Relaxed crystal structures

CeCrN2 (Pnma), relaxed in r2SCAN:
{"group": "Pnma", "cell": {"a": 5.485, "b": 3.309, "c": 10.744}, "sites": [["Ce", "4c", 0.0905, 0.25, 0.141], ["Cr", "4c", 0.422, 0.25, 0.892], ["N", "4c", 0.1572, 0.25, 0.7556], ["N", "4c", 0.7245, 0.25, 0.0099]]}

YCrN2 (Pnma), relaxed in r2SCAN:
{"group": "Pnma", "cell": {"a": 5.458, "b": 3.211, "c": 10.516}, "sites": [["Y", "4c", 0.094, 0.25, 0.1425], ["Cr", "4c", 0.4154, 0.25, 0.8929], ["N", "4c", 0.1502, 0.25, 0.7522], ["N", "4c", 0.7202, 0.25, 0.0146]]}

CeCrN2 (Pnma), relaxed in PBEsol:
{"group": "Pnma", "cell": {"a": 5.431, "b": 3.237, "c": 10.501}, "sites": [["Ce", "4c", 0.0858, 0.25, 0.1392], ["Cr", "4c", 0.424, 0.25, 0.8932], ["N", "4c", 0.1622, 0.25, 0.7526], ["N", "4c", 0.7128, 0.25, 0.0141]]}
